Relaxed structures: BeCu2SiSe4

The Be and Si atoms of BeCu2SiSe4 were arranged in different patterns on the sites that they share. All patterns used one cell of 16 atoms with 4 of these sites, and the atoms and the lattice relaxed.

BeCu2SiSe4 (Fmm2), relaxed in r2SCAN (VASP):
{"group": "Fmm2", "cell": {"a": 7.511, "b": 7.514, "c": 11.182}, "sites": [["Be", "4a", 0, 0, 0], ["Cu", "8b", 0.25, 0.25, 0.2499], ["Se", "8c", 0, 0.2472, 0.8814], ["Se", "8d", 0.2472, 0, 0.1187], ["Si", "4a", 0, 0, 0.5]]}

BeCu2SiSe4 (started in Fmm2), relaxed in PBEsol (GPAW) (doubtful: it relaxed to a cell whose proportions differ from the given one's by over 8%):
{"group": "I-42m", "cell": {"a": 5.303, "c": 11.09}, "sites": [["Be", "2b", 0, 0, 0.5], ["Cu", "4d", 0, 0.5, 0.25], ["Se", "8i", 0.2454, 0.2454, 0.6198], ["Si", "2a", 0, 0, 0]]}

BeCu2SiSe4 (Fmm2), relaxed in BEEF-vdW (VASP):
{"group": "Fmm2", "cell": {"a": 7.593, "b": 7.595, "c": 11.447}, "sites": [["Be", "4a", 0, 0, 0], ["Cu", "8b", 0.25, 0.25, 0.25], ["Se", "8c", 0, 0.2463, 0.8829], ["Se", "8d", 0.2463, 0, 0.1171], ["Si", "4a", 0, 0, 0.5]]}

BeCu2SiSe4 (Amm2), relaxed in BEEF-vdW (VASP):
{"group": "Amm2", "cell": {"a": 3.821, "b": 7.618, "c": 11.402}, "sites": [["Be", "2a", 0, 0, 0.9895], ["Cu", "4e", 0.5, 0.2303, 0.7499], ["Se", "2b", 0.5, 0, 0.3758], ["Se", "2b", 0.5, 0, 0.8917], ["Se", "4d", 0, 0.2443, 0.1178], ["Si", "2a", 0, 0, 0.5077]]}

BeCu2SiSe4 (Pmm2), relaxed in r2SCAN (VASP):
{"group": "Pmm2", "cell": {"a": 3.777, "b": 7.564, "c": 5.555}, "sites": [["Be", "1a", 0, 0, 0.9724], ["Cu", "2h", 0.5, 0.2437, 0.5013], ["Se", "1c", 0.5, 0, 0.7674], ["Se", "1d", 0.5, 0.5, 0.7579], ["Se", "2g", 0, 0.2443, 0.2391], ["Si", "1b", 0, 0.5, 0.0214]]}

BeCu2SiSe4 (Pmm2), relaxed in PBEsol (GPAW) (doubtful: it relaxed to a cell whose proportions differ from the given one's by over 8%):
{"group": "Pmm2", "cell": {"a": 3.782, "b": 7.537, "c": 5.495}, "sites": [["Be", "1a", 0, 0, 0.9743], ["Cu", "2h", 0.5, 0.244, 0.5005], ["Se", "1c", 0.5, 0, 0.7676], ["Se", "1d", 0.5, 0.5, 0.7534], ["Se", "2g", 0, 0.2417, 0.2417], ["Si", "1b", 0, 0.5, 0.0202]]}

BeCu2SiSe4 (Pmm2), relaxed in BEEF-vdW (VASP):
{"group": "Pmm2", "cell": {"a": 3.822, "b": 7.649, "c": 5.684}, "sites": [["Be", "1a", 0, 0, 0.9729], ["Cu", "2h", 0.5, 0.2409, 0.5013], ["Se", "1c", 0.5, 0, 0.7722], ["Se", "1d", 0.5, 0.5, 0.7598], ["Se", "2g", 0, 0.2438, 0.236], ["Si", "1b", 0, 0.5, 0.0206]]}
